Relaxed structures from a DFT study of NiO adsorbed on Ni(111)

They can include metastable forms and reference structures, such as a clean host or a free molecule. Learned potentials proposed many of the starting structures, and made any amorphous part.

A slab (Ni65O, net moment 40.4 μB), relaxed in rev-vdW-DF2 with the first 32 atoms held:
66
Lattice="9.8909 0 0 -4.9455 8.5658 0 0 0 20" pbc="T T F"
Ni 0 0 6
Ni 2.473 0 6
Ni 4.946 0 6
Ni 7.418 0 6
Ni -1.236 2.141 6
Ni 1.236 2.141 6
Ni 3.709 2.141 6
Ni 6.182 2.141 6
Ni -2.473 4.283 6
Ni 0 4.283 6
Ni 2.473 4.283 6
Ni 4.946 4.283 6
Ni -3.709 6.424 6
Ni -1.236 6.424 6
Ni 1.236 6.424 6
Ni 3.709 6.424 6
Ni 0 1.428 8.019
Ni 2.473 1.428 8.019
Ni 4.946 1.428 8.019
Ni 7.418 1.428 8.019
Ni -1.236 3.569 8.019
Ni 1.236 3.569 8.019
Ni 3.709 3.569 8.019
Ni 6.182 3.569 8.019
Ni -2.473 5.71 8.019
Ni 0 5.71 8.019
Ni 2.473 5.71 8.019
Ni 4.946 5.71 8.019
Ni -3.709 7.852 8.019
Ni -1.236 7.852 8.019
Ni 1.236 7.852 8.019
Ni 3.709 7.852 8.019
Ni 1.241 0.71 10.027
Ni 3.712 0.706 10.031
Ni 6.182 0.706 10.031
Ni 8.655 0.711 10.035
Ni -0.002 2.863 10.021
Ni 2.465 2.862 10.015
Ni 4.95 2.852 10.021
Ni 7.429 2.862 10.011
Ni -1.23 5.004 10.029
Ni -2.472 7.129 10.028
Ni 0.005 7.149 10.049
Ni 2.476 7.136 10.035
Ni 4.949 7.13 10.029
Ni 1.258 4.995 10.066
Ni 3.714 4.984 10.06
Ni 6.168 4.981 10.058
Ni -1.221 2.143 12.026
Ni 1.173 2.123 12.003
Ni 3.605 2.098 11.973
Ni 6.286 2.125 11.982
Ni -2.441 4.288 12.023
Ni 0.003 4.292 12.032
Ni -3.703 6.418 12.027
Ni -1.226 6.435 12.035
Ni 1.235 6.438 12.042
Ni 3.713 6.455 12.023
Ni -2.487 8.536 12.024
Ni 2.48 8.558 12.049
Ni 4.946 8.554 12.031
Ni 4.951 0.036 12.108
Ni 4.986 4.28 12.141
Ni 2.458 4.29 12.158
O 3.798 3.424 13.33
Ni 4.958 2.02 13.82

A slab (Ni65O, net moment 40.4 μB), relaxed in rev-vdW-DF2 with the first 32 atoms held:
66
Lattice="9.8909 0 0 -4.9455 8.5658 0 0 0 20" pbc="T T F"
Ni 0 0 6
Ni 2.473 0 6
Ni 4.946 0 6
Ni 7.418 0 6
Ni -1.236 2.141 6
Ni 1.236 2.141 6
Ni 3.709 2.141 6
Ni 6.182 2.141 6
Ni -2.473 4.283 6
Ni 0 4.283 6
Ni 2.473 4.283 6
Ni 4.946 4.283 6
Ni -3.709 6.424 6
Ni -1.236 6.424 6
Ni 1.236 6.424 6
Ni 3.709 6.424 6
Ni 0 1.428 8.019
Ni 2.473 1.428 8.019
Ni 4.946 1.428 8.019
Ni 7.418 1.428 8.019
Ni -1.236 3.569 8.019
Ni 1.236 3.569 8.019
Ni 3.709 3.569 8.019
Ni 6.182 3.569 8.019
Ni -2.473 5.71 8.019
Ni 0 5.71 8.019
Ni 2.473 5.71 8.019
Ni 4.946 5.71 8.019
Ni -3.709 7.852 8.019
Ni -1.236 7.852 8.019
Ni 1.236 7.852 8.019
Ni 3.709 7.852 8.019
Ni 1.229 0.711 10.021
Ni 3.715 0.712 10.027
Ni 6.191 0.718 10.028
Ni 8.652 0.705 10.029
Ni 0 2.842 10.011
Ni 2.477 2.856 10.035
Ni 4.955 2.856 10.029
Ni -1.231 4.994 10.021
Ni 1.244 5.001 10.031
Ni 3.714 4.995 10.035
Ni -2.482 7.142 10.016
Ni 0.009 7.139 10.031
Ni 2.466 7.128 10.049
Ni 7.425 2.874 10.058
Ni 6.196 4.999 10.06
Ni 4.958 7.12 10.066
Ni 4.965 0.028 12.024
Ni 2.458 0.064 12.004
Ni 1.244 2.127 12.026
Ni 3.72 2.146 12.031
Ni 6.192 2.139 12.027
Ni 8.667 2.112 12.024
Ni 0.068 4.201 11.982
Ni 2.484 4.28 12.049
Ni 4.922 4.264 12.023
Ni 3.698 6.419 12.042
Ni -1.25 6.537 11.976
Ni 2.47 8.551 12.035
Ni 4.94 8.558 12.032
Ni -2.449 4.249 12.14
Ni 1.208 6.4 12.109
Ni 6.169 6.433 12.158
O -2.303 5.705 13.33
Ni -0.512 5.394 13.822

A slab (Ni65O, net moment 40.4 μB), relaxed in rev-vdW-DF2 with the first 32 atoms held:
66
Lattice="9.8909 0 0 -4.9455 8.5658 0 0 0 20" pbc="T T F"
Ni 0 0 6
Ni 2.473 0 6
Ni 4.946 0 6
Ni 7.418 0 6
Ni -1.236 2.141 6
Ni 1.236 2.141 6
Ni 3.709 2.141 6
Ni 6.182 2.141 6
Ni -2.473 4.283 6
Ni 0 4.283 6
Ni 2.473 4.283 6
Ni 4.946 4.283 6
Ni -3.709 6.424 6
Ni -1.236 6.424 6
Ni 1.236 6.424 6
Ni 3.709 6.424 6
Ni 0 1.428 8.019
Ni 2.473 1.428 8.019
Ni 4.946 1.428 8.019
Ni 7.418 1.428 8.019
Ni -1.236 3.569 8.019
Ni 1.236 3.569 8.019
Ni 3.709 3.569 8.019
Ni 6.182 3.569 8.019
Ni -2.473 5.71 8.019
Ni 0 5.71 8.019
Ni 2.473 5.71 8.019
Ni 4.946 5.71 8.019
Ni -3.709 7.852 8.019
Ni -1.236 7.852 8.019
Ni 1.236 7.852 8.019
Ni 3.709 7.852 8.019
Ni 1.24 0.706 10.029
Ni 3.71 0.704 10.028
Ni 6.187 0.724 10.049
Ni 8.658 0.711 10.035
Ni 4.948 2.848 10.031
Ni 7.418 2.847 10.031
Ni 0.001 2.852 10.035
Ni 2.477 2.851 10.027
Ni -1.226 5.003 10.011
Ni 1.235 5.005 10.021
Ni 3.701 5.004 10.016
Ni 6.186 4.994 10.021
Ni 0.006 7.145 10.029
Ni -2.486 7.123 10.058
Ni 2.494 7.136 10.065
Ni 4.95 7.125 10.06
Ni 0.003 0.03 12.023
Ni 4.955 0.01 12.035
Ni 7.417 0.013 12.042
Ni -1.229 2.133 12.049
Ni 1.237 2.13 12.031
Ni 3.694 2.111 12.024
Ni 4.841 4.239 11.977
Ni -2.369 4.266 11.982
Ni 0.015 4.284 12.026
Ni 2.409 4.265 12.004
Ni -1.206 6.429 12.024
Ni 1.24 6.434 12.031
Ni -2.466 8.559 12.027
Ni 6.188 2.178 12.108
Ni -3.669 6.422 12.141
Ni 3.694 6.431 12.157
O 5.037 5.566 13.332
Ni 6.199 4.171 13.824

A slab (Ni65O, net moment 40.8 μB), relaxed in rev-vdW-DF2 with the first 32 atoms held:
66
Lattice="9.8909 0 0 -4.9455 8.5658 0 0 0 20" pbc="T T F"
Ni 0 0 6
Ni 2.473 0 6
Ni 4.946 0 6
Ni 7.418 0 6
Ni -1.236 2.141 6
Ni 1.236 2.141 6
Ni 3.709 2.141 6
Ni 6.182 2.141 6
Ni -2.473 4.283 6
Ni 0 4.283 6
Ni 2.473 4.283 6
Ni 4.946 4.283 6
Ni -3.709 6.424 6
Ni -1.236 6.424 6
Ni 1.236 6.424 6
Ni 3.709 6.424 6
Ni 0 1.428 8.019
Ni 2.473 1.428 8.019
Ni 4.946 1.428 8.019
Ni 7.418 1.428 8.019
Ni -1.236 3.569 8.019
Ni 1.236 3.569 8.019
Ni 3.709 3.569 8.019
Ni 6.182 3.569 8.019
Ni -2.473 5.71 8.019
Ni 0 5.71 8.019
Ni 2.473 5.71 8.019
Ni 4.946 5.71 8.019
Ni -3.709 7.852 8.019
Ni -1.236 7.852 8.019
Ni 1.236 7.852 8.019
Ni 3.709 7.852 8.019
Ni 1.246 0.714 10.01
Ni 3.714 0.701 10.027
Ni 8.646 0.713 10.037
Ni 2.478 2.847 10.016
Ni 4.953 2.846 10.028
Ni 0.004 2.856 10.03
Ni 7.421 2.86 10.033
Ni -1.235 4.998 10.033
Ni 3.712 4.983 10.011
Ni 6.181 5.007 10.045
Ni 2.468 7.14 10.018
Ni 4.945 7.135 10.028
Ni 6.198 0.705 10.053
Ni 1.241 5.01 10.053
Ni -2.479 7.131 10.053
Ni 0.011 7.126 10.062
Ni 2.48 0.004 12.04
Ni 4.922 0.017 12.025
Ni 0.061 0.08 11.979
Ni 3.717 2.131 12.024
Ni 6.19 2.143 12.028
Ni -1.237 2.168 12.027
Ni 1.245 2.151 12.021
Ni 2.468 4.216 12.007
Ni 4.96 4.249 12.022
Ni -2.478 4.298 12.038
Ni -0.006 4.29 12.031
Ni 3.694 6.308 11.986
Ni -1.251 6.423 12.042
Ni 7.422 0.024 12.142
Ni 6.149 6.444 12.117
Ni 1.221 6.423 12.167
O 2.65 7.145 13.351
Ni 4.431 7.465 13.829

A slab (Ni65O, net moment 40.6 μB), relaxed in rev-vdW-DF2 with the first 32 atoms held:
66
Lattice="9.8909 0 0 -4.9455 8.5658 0 0 0 20" pbc="T T F"
Ni 0 0 6
Ni 2.473 0 6
Ni 4.946 0 6
Ni 7.418 0 6
Ni -1.236 2.141 6
Ni 1.236 2.141 6
Ni 3.709 2.141 6
Ni 6.182 2.141 6
Ni -2.473 4.283 6
Ni 0 4.283 6
Ni 2.473 4.283 6
Ni 4.946 4.283 6
Ni -3.709 6.424 6
Ni -1.236 6.424 6
Ni 1.236 6.424 6
Ni 3.709 6.424 6
Ni 0 1.428 8.019
Ni 2.473 1.428 8.019
Ni 4.946 1.428 8.019
Ni 7.418 1.428 8.019
Ni -1.236 3.569 8.019
Ni 1.236 3.569 8.019
Ni 3.709 3.569 8.019
Ni 6.182 3.569 8.019
Ni -2.473 5.71 8.019
Ni 0 5.71 8.019
Ni 2.473 5.71 8.019
Ni 4.946 5.71 8.019
Ni -3.709 7.852 8.019
Ni -1.236 7.852 8.019
Ni 1.236 7.852 8.019
Ni 3.709 7.852 8.019
Ni 1.244 0.701 10.022
Ni 3.72 0.71 10.037
Ni 6.185 0.714 10.033
Ni 8.659 0.71 10.028
Ni 2.479 2.834 10.003
Ni 0.008 2.853 10.027
Ni 4.944 2.859 10.042
Ni 7.42 2.854 10.033
Ni -1.237 4.998 10.029
Ni 1.23 5.01 10.024
Ni 3.712 5.006 10.033
Ni 6.182 4.997 10.029
Ni -2.463 7.134 10.033
Ni 4.94 7.128 10.047
Ni 0.027 7.127 10.072
Ni 2.477 7.131 10.053
Ni 2.407 4.184 11.928
Ni 0.025 0.021 12.016
Ni 4.945 0.008 12.035
Ni 7.417 0.06 12.022
Ni -1.234 2.149 12.029
Ni 1.23 2.113 12.023
Ni 6.18 2.153 12.038
Ni -2.472 4.286 12.031
Ni -0.029 4.27 12.015
Ni -3.683 6.428 12.027
Ni -1.22 6.423 12.035
Ni -2.458 8.564 12.031
Ni 3.715 2.144 12.065
Ni 4.974 4.274 12.052
Ni 3.756 6.487 12.127
Ni 1.254 6.411 12.195
O 2.568 6.253 13.535
Ni 3.475 4.724 13.83
